Relaxed structures from a DFT study of Ni(tmeda)(CH3)Cl adsorbed on Ni(111)

They can include metastable forms and reference structures, such as a clean host or a free molecule. Learned potentials proposed many of the starting structures, and made any amorphous part.

A slab (C7ClH19N2Ni101, net moment 64 μB), relaxed in rev-vdW-DF2 with the first 50 atoms held:
130
Lattice="12.3637 0 0 -6.1818 10.7072 0 0 0 25" pbc="T T F"
Ni 0 0 6
Ni 2.473 0 6
Ni 4.946 0 6
Ni 7.418 0 6
Ni 9.891 0 6
Ni -1.236 2.141 6
Ni 1.236 2.141 6
Ni 3.709 2.141 6
Ni 6.182 2.141 6
Ni 8.655 2.141 6
Ni -2.473 4.283 6
Ni 0 4.283 6
Ni 2.473 4.283 6
Ni 4.946 4.283 6
Ni 7.418 4.283 6
Ni -3.709 6.424 6
Ni -1.236 6.424 6
Ni 1.236 6.424 6
Ni 3.709 6.424 6
Ni 6.182 6.424 6
Ni -4.946 8.566 6
Ni -2.473 8.566 6
Ni 0 8.566 6
Ni 2.473 8.566 6
Ni 4.946 8.566 6
Ni 0 1.428 8.019
Ni 2.473 1.428 8.019
Ni 4.946 1.428 8.019
Ni 7.418 1.428 8.019
Ni 9.891 1.428 8.019
Ni -1.236 3.569 8.019
Ni 1.236 3.569 8.019
Ni 3.709 3.569 8.019
Ni 6.182 3.569 8.019
Ni 8.655 3.569 8.019
Ni -2.473 5.71 8.019
Ni 0 5.71 8.019
Ni 2.473 5.71 8.019
Ni 4.946 5.71 8.019
Ni 7.418 5.71 8.019
Ni -3.709 7.852 8.019
Ni -1.236 7.852 8.019
Ni 1.236 7.852 8.019
Ni 3.709 7.852 8.019
Ni 6.182 7.852 8.019
Ni -4.946 9.993 8.019
Ni -2.473 9.993 8.019
Ni 0 9.993 8.019
Ni 2.473 9.993 8.019
Ni 4.946 9.993 8.019
Ni 1.236 0.711 10.037
Ni 3.71 0.711 10.033
Ni 6.181 0.715 10.031
Ni 8.652 0.715 10.024
Ni 11.131 0.712 10.031
Ni 0.003 2.855 10.033
Ni 2.476 2.852 10.03
Ni 4.948 2.855 10.029
Ni 7.415 2.856 10.03
Ni 9.891 2.853 10.029
Ni -1.235 4.996 10.036
Ni 1.237 4.997 10.033
Ni 3.711 4.995 10.025
Ni 8.655 4.993 10.029
Ni -2.47 7.139 10.029
Ni 0.001 7.14 10.032
Ni 2.472 7.139 10.027
Ni 4.954 7.14 10.041
Ni 7.418 7.139 10.042
Ni -1.236 9.281 10.033
Ni 1.236 9.281 10.03
Ni 3.715 9.274 10.036
Ni 6.184 5.015 10.059
Ni -3.723 9.269 10.061
Ni 6.185 9.275 10.052
Ni -0.004 0.025 12.04
Ni 2.485 0.013 12.029
Ni 4.948 0.004 12.036
Ni 7.41 0.003 12.026
Ni 9.871 0.009 12.009
Ni 3.709 2.144 12.035
Ni 6.18 2.141 12.035
Ni 8.65 2.143 12.027
Ni -1.242 2.154 12.024
Ni 1.239 2.154 12.031
Ni -2.469 4.276 12.035
Ni 0 4.285 12.037
Ni 2.466 4.28 12.024
Ni 4.939 4.271 12.02
Ni 7.423 4.267 12.032
Ni -3.672 6.4 12.007
Ni -1.226 6.423 12.035
Ni 1.23 6.426 12.032
Ni 3.686 6.421 12.002
Ni -2.449 8.568 12.03
Ni 0.002 8.568 12.038
Ni 2.455 8.568 12.033
Ni 4.895 8.585 12.049
Ni 6.179 6.406 12.094
Ni -4.918 8.567 12.096
H 11.877 0.111 14.004
Cl 6.775 7.579 14.139
H 4.758 5.641 14.428
H 3.153 6.418 14.424
H 2.924 10.507 14.37
H -5.113 10.13 14.641
C 6.196 10.326 14.878
C 3.924 5.962 15.066
H 2.326 8.465 15.227
Ni 5.247 8.701 15.238
H 10.168 0.918 15.275
C 9.412 0.132 15.376
H 3.491 5.074 15.565
H -0.04 0.33 15.721
H 8.529 0.538 15.902
N 4.403 6.943 16.062
N 3.78 9.685 16.132
C 2.694 8.666 16.247
H 6.23 5.915 16.291
H 1.853 9.078 16.837
C 5.413 6.287 16.92
H 2.471 6.628 16.935
C 3.248 7.41 16.875
H 11.08 0.286 17.353
H 4.965 5.438 17.469
C 4.192 10.165 17.474
H 5.821 7.013 17.638
H 3.592 7.604 17.901
H 4.688 9.37 18.042
H 3.309 10.524 18.033

A slab (C7ClH19N2Ni101, net moment 64.3 μB), relaxed in rev-vdW-DF2 with the first 50 atoms held:
130
Lattice="12.3637 0 0 -6.1818 10.7072 0 0 0 25" pbc="T T F"
Ni 0 0 6
Ni 2.473 0 6
Ni 4.946 0 6
Ni 7.418 0 6
Ni 9.891 0 6
Ni -1.236 2.141 6
Ni 1.236 2.141 6
Ni 3.709 2.141 6
Ni 6.182 2.141 6
Ni 8.655 2.141 6
Ni -2.473 4.283 6
Ni 0 4.283 6
Ni 2.473 4.283 6
Ni 4.946 4.283 6
Ni 7.418 4.283 6
Ni -3.709 6.424 6
Ni -1.236 6.424 6
Ni 1.236 6.424 6
Ni 3.709 6.424 6
Ni 6.182 6.424 6
Ni -4.946 8.566 6
Ni -2.473 8.566 6
Ni 0 8.566 6
Ni 2.473 8.566 6
Ni 4.946 8.566 6
Ni 0 1.428 8.019
Ni 2.473 1.428 8.019
Ni 4.946 1.428 8.019
Ni 7.418 1.428 8.019
Ni 9.891 1.428 8.019
Ni -1.236 3.569 8.019
Ni 1.236 3.569 8.019
Ni 3.709 3.569 8.019
Ni 6.182 3.569 8.019
Ni 8.655 3.569 8.019
Ni -2.473 5.71 8.019
Ni 0 5.71 8.019
Ni 2.473 5.71 8.019
Ni 4.946 5.71 8.019
Ni 7.418 5.71 8.019
Ni -3.709 7.852 8.019
Ni -1.236 7.852 8.019
Ni 1.236 7.852 8.019
Ni 3.709 7.852 8.019
Ni 6.182 7.852 8.019
Ni -4.946 9.993 8.019
Ni -2.473 9.993 8.019
Ni 0 9.993 8.019
Ni 2.473 9.993 8.019
Ni 4.946 9.993 8.019
Ni 1.238 0.713 10.029
Ni 3.708 0.71 10.032
Ni 6.18 0.715 10.029
Ni 8.652 0.711 10.025
Ni 11.127 0.71 10.023
Ni 0.001 2.855 10.034
Ni 2.475 2.856 10.032
Ni 4.945 2.853 10.028
Ni 9.888 2.852 10.026
Ni -1.235 4.999 10.029
Ni 1.237 4.997 10.031
Ni 3.709 5.002 10.028
Ni 6.181 5.001 10.032
Ni 8.65 4.999 10.034
Ni -2.485 7.133 10.05
Ni 0 7.142 10.028
Ni 2.473 7.14 10.027
Ni 7.417 7.139 10.037
Ni -3.719 9.274 10.045
Ni -1.24 9.279 10.029
Ni 1.237 9.283 10.027
Ni 7.414 2.872 10.053
Ni 4.947 7.157 10.069
Ni 3.724 9.27 10.051
Ni 6.177 9.272 10.053
Ni 0.025 0.039 11.998
Ni 2.477 0.006 12.036
Ni 4.942 0.003 12.035
Ni 7.402 0.003 12.029
Ni 9.86 0.026 12.008
Ni -1.235 2.148 12.026
Ni 3.7 2.134 12.037
Ni 6.167 2.129 12.031
Ni 8.653 2.131 12.025
Ni 1.239 2.15 12.035
Ni -2.441 4.264 12.006
Ni 0.006 4.283 12.034
Ni 2.461 4.278 12.034
Ni 4.909 4.256 12.012
Ni -1.211 6.43 12.025
Ni 1.228 6.421 12.033
Ni 3.672 6.404 12.031
Ni 6.118 6.416 12.023
Ni -2.46 8.587 12.026
Ni -0.005 8.57 12.033
Ni 2.434 8.559 12.013
Ni 7.408 4.244 12.069
Ni -3.655 6.448 12.056
Ni -4.936 8.576 12.083
Ni 4.935 8.55 12.205
H 4.228 9.484 13.503
Cl 7.686 5.66 13.903
Ni 6.367 7.647 14.118
C 5.196 9.211 14.141
H 5.761 10.157 14.217
H 3.279 6.206 14.681
H 5.019 4.577 14.831
H -3.058 8.777 14.809
H 4.672 9.051 15.099
H -3.118 7.078 15.339
H -4.749 10.319 15.452
C 3.627 6.684 15.61
H 3.378 7.751 15.561
C -3.365 8.105 15.624
N 5.079 6.48 15.746
C 5.305 5.024 15.795
N 7.539 8.246 15.848
H 6.359 4.789 15.981
C -5.053 9.646 16.265
H 3.083 6.233 16.465
H -2.812 8.374 16.545
H 6.255 9.826 16.495
H 4.69 4.569 16.597
H 7.594 6.345 16.726
C 7.106 7.312 16.918
C 5.594 7.133 16.963
H 5.1 8.111 17.061
H -4.447 9.873 17.163
H 5.323 6.549 17.868
H 7.469 7.672 17.901

A slab (C7ClH19N2Ni101, net moment 64 μB), relaxed in rev-vdW-DF2 with the first 50 atoms held:
130
Lattice="12.3637 0 0 -6.1818 10.7072 0 0 0 25" pbc="T T F"
Ni 0 0 6
Ni 2.473 0 6
Ni 4.946 0 6
Ni 7.418 0 6
Ni 9.891 0 6
Ni -1.236 2.141 6
Ni 1.236 2.141 6
Ni 3.709 2.141 6
Ni 6.182 2.141 6
Ni 8.655 2.141 6
Ni -2.473 4.283 6
Ni 0 4.283 6
Ni 2.473 4.283 6
Ni 4.946 4.283 6
Ni 7.418 4.283 6
Ni -3.709 6.424 6
Ni -1.236 6.424 6
Ni 1.236 6.424 6
Ni 3.709 6.424 6
Ni 6.182 6.424 6
Ni -4.946 8.566 6
Ni -2.473 8.566 6
Ni 0 8.566 6
Ni 2.473 8.566 6
Ni 4.946 8.566 6
Ni 0 1.428 8.019
Ni 2.473 1.428 8.019
Ni 4.946 1.428 8.019
Ni 7.418 1.428 8.019
Ni 9.891 1.428 8.019
Ni -1.236 3.569 8.019
Ni 1.236 3.569 8.019
Ni 3.709 3.569 8.019
Ni 6.182 3.569 8.019
Ni 8.655 3.569 8.019
Ni -2.473 5.71 8.019
Ni 0 5.71 8.019
Ni 2.473 5.71 8.019
Ni 4.946 5.71 8.019
Ni 7.418 5.71 8.019
Ni -3.709 7.852 8.019
Ni -1.236 7.852 8.019
Ni 1.236 7.852 8.019
Ni 3.709 7.852 8.019
Ni 6.182 7.852 8.019
Ni -4.946 9.993 8.019
Ni -2.473 9.993 8.019
Ni 0 9.993 8.019
Ni 2.473 9.993 8.019
Ni 4.946 9.993 8.019
Ni 1.238 0.713 10.036
Ni 3.711 0.715 10.036
Ni 8.655 0.71 10.03
Ni 11.129 0.713 10.036
Ni 0.002 2.856 10.033
Ni 2.475 2.853 10.03
Ni 4.953 2.857 10.05
Ni 7.417 2.854 10.042
Ni 9.895 2.855 10.027
Ni -1.237 4.998 10.031
Ni 1.234 4.998 10.026
Ni 3.716 4.993 10.032
Ni 6.187 4.992 10.044
Ni -2.472 7.136 10.029
Ni -0.002 7.14 10.03
Ni 2.47 7.138 10.026
Ni 4.947 7.139 10.027
Ni 7.418 7.137 10.027
Ni -3.707 9.278 10.033
Ni -1.234 9.281 10.033
Ni 1.234 9.279 10.031
Ni 3.71 9.278 10.032
Ni 6.183 9.28 10.034
Ni 6.183 0.731 10.061
Ni 8.64 4.984 10.056
Ni -1.227 2.141 12.035
Ni 1.229 2.141 12.031
Ni 3.691 2.133 12.028
Ni 8.695 2.119 12.007
Ni -2.453 4.285 12.025
Ni -0.001 4.286 12.035
Ni 2.454 4.291 12.012
Ni 4.908 4.323 12.044
Ni -3.706 6.437 12.011
Ni -1.237 6.426 12.034
Ni 1.228 6.428 12.024
Ni 3.7 6.44 12.014
Ni 6.173 6.446 12.022
Ni -4.949 8.572 12.032
Ni -2.475 8.565 12.034
Ni -0.002 8.562 12.035
Ni 2.47 8.566 12.029
Ni 4.944 8.57 12.036
Ni -6.182 10.706 12.039
Ni -3.716 10.702 12.036
Ni -1.244 10.693 12.034
Ni 1.244 10.686 12.03
Ni 3.716 10.698 12.036
Ni 6.187 2.115 12.096
Ni 7.431 4.29 12.097
Cl 6.785 3.213 14.123
H 4.295 2.305 14.17
H 7.625 6.652 14.323
H 3.007 3.468 14.632
H 2.677 5.709 14.563
H 3.967 6.928 14.59
H 8.529 5.202 14.837
C 3.98 3.046 14.931
Ni 5.308 4.398 15.212
C 7.972 6.076 15.196
C 3.264 6.364 15.22
H 5.885 7.463 15.541
H 2.585 7.07 15.733
H -3.72 6.714 15.802
H 3.885 2.514 15.898
N 6.809 5.645 15.999
N 4 5.543 16.22
H 2.319 4.264 16.442
C 6.078 6.853 16.437
H 7.91 4.025 16.764
C 2.999 4.85 17.068
C 7.318 4.864 17.149
C 4.79 6.447 17.109
H 6.696 7.46 17.128
H 4.184 7.334 17.368
H 2.412 5.6 17.628
H 6.494 4.454 17.747
H 3.509 4.182 17.773
H 7.96 5.497 17.793
H 4.994 5.904 18.043

A slab (C7ClH19N2Ni101, net moment 64.4 μB), relaxed in rev-vdW-DF2 with the first 50 atoms held:
130
Lattice="12.3637 0 0 -6.1818 10.7072 0 0 0 25" pbc="T T F"
Ni 0 0 6
Ni 2.473 0 6
Ni 4.946 0 6
Ni 7.418 0 6
Ni 9.891 0 6
Ni -1.236 2.141 6
Ni 1.236 2.141 6
Ni 3.709 2.141 6
Ni 6.182 2.141 6
Ni 8.655 2.141 6
Ni -2.473 4.283 6
Ni 0 4.283 6
Ni 2.473 4.283 6
Ni 4.946 4.283 6
Ni 7.418 4.283 6
Ni -3.709 6.424 6
Ni -1.236 6.424 6
Ni 1.236 6.424 6
Ni 3.709 6.424 6
Ni 6.182 6.424 6
Ni -4.946 8.566 6
Ni -2.473 8.566 6
Ni 0 8.566 6
Ni 2.473 8.566 6
Ni 4.946 8.566 6
Ni 0 1.428 8.019
Ni 2.473 1.428 8.019
Ni 4.946 1.428 8.019
Ni 7.418 1.428 8.019
Ni 9.891 1.428 8.019
Ni -1.236 3.569 8.019
Ni 1.236 3.569 8.019
Ni 3.709 3.569 8.019
Ni 6.182 3.569 8.019
Ni 8.655 3.569 8.019
Ni -2.473 5.71 8.019
Ni 0 5.71 8.019
Ni 2.473 5.71 8.019
Ni 4.946 5.71 8.019
Ni 7.418 5.71 8.019
Ni -3.709 7.852 8.019
Ni -1.236 7.852 8.019
Ni 1.236 7.852 8.019
Ni 3.709 7.852 8.019
Ni 6.182 7.852 8.019
Ni -4.946 9.993 8.019
Ni -2.473 9.993 8.019
Ni 0 9.993 8.019
Ni 2.473 9.993 8.019
Ni 4.946 9.993 8.019
Ni 1.235 0.71 10.032
Ni 3.709 0.713 10.027
Ni 6.181 0.714 10.03
Ni 8.656 0.714 10.03
Ni 11.127 0.714 10.029
Ni 0.002 2.856 10.034
Ni 2.472 2.85 10.027
Ni 4.947 2.858 10.033
Ni 7.416 2.857 10.032
Ni 9.892 2.854 10.033
Ni -1.236 4.997 10.032
Ni 1.236 5.01 10.049
Ni 3.709 4.993 10.022
Ni 8.653 4.995 10.026
Ni -2.474 7.14 10.028
Ni 0.01 7.135 10.039
Ni 2.477 7.137 10.033
Ni 7.406 7.131 10.043
Ni -3.712 9.278 10.026
Ni -1.232 9.28 10.025
Ni 1.247 9.278 10.034
Ni 6.172 9.277 10.035
Ni 6.181 5.015 10.061
Ni 4.958 7.135 10.059
Ni 3.705 9.275 10.053
Ni -0.005 0.016 12.029
Ni 2.475 0.012 12.032
Ni 4.939 0.01 12.03
Ni 7.41 0.028 12.022
Ni 9.895 0.028 12.028
Ni -1.237 2.146 12.037
Ni 1.231 2.137 12.036
Ni 3.706 2.133 12.032
Ni 6.178 2.142 12.037
Ni 8.653 2.148 12.037
Ni 2.468 4.247 12.012
Ni -2.47 4.277 12.032
Ni -0.009 4.274 12.032
Ni 4.937 4.252 12.029
Ni 7.425 4.264 12.021
Ni -3.682 6.415 12.008
Ni -1.246 6.42 12.022
Ni 3.729 6.376 12.012
Ni -4.926 8.61 11.995
Ni -2.472 8.575 12.025
Ni -0.036 8.591 12.006
Ni 1.232 6.401 12.082
Ni 2.478 8.61 12.063
Ni 4.938 8.592 12.082
Ni 6.153 6.431 12.206
H 7.22 6.322 13.568
Cl 2.132 7.434 13.958
C 6.504 7.08 14.132
Ni 4.553 7.276 14.123
H 7.037 8.05 14.126
H 3.333 4.111 14.626
H 5.71 10.19 14.899
H 3.268 10.094 14.978
H 6.63 6.639 15.134
H 5.667 4.324 15.246
H 2.129 5.273 15.236
C 3.047 4.733 15.489
N 4.142 5.674 15.795
N 4.576 8.669 15.835
C 5.733 9.591 15.822
H 6.673 9.031 15.861
C 3.364 9.517 15.909
H 2.463 8.909 16.03
C 5.317 4.857 16.142
H 2.851 4.069 16.355
H 6.138 5.472 16.528
H 2.716 6.88 16.734
H 5.69 10.271 16.694
H 3.448 10.214 16.764
H 5.054 4.115 16.922
C 3.754 6.562 16.909
C 4.661 7.78 17.02
H 5.71 7.462 17.12
H 3.766 6.01 17.873
H 4.409 8.347 17.939
